Relaxed crystal structures

Fe2Co9Ru (P-3m1), relaxed in r2SCAN:
{"group": "P-3m1", "cell": {"a": 5.046, "c": 6.181}, "sites": [["Ru", "1a", 0, 0, 0], ["Fe", "2d", "1/3", "2/3", 0.3307], ["Co", "3e", 0.5, 0, 0], ["Co", "6i", 0.8319, 0.1681, 0.3362]]}
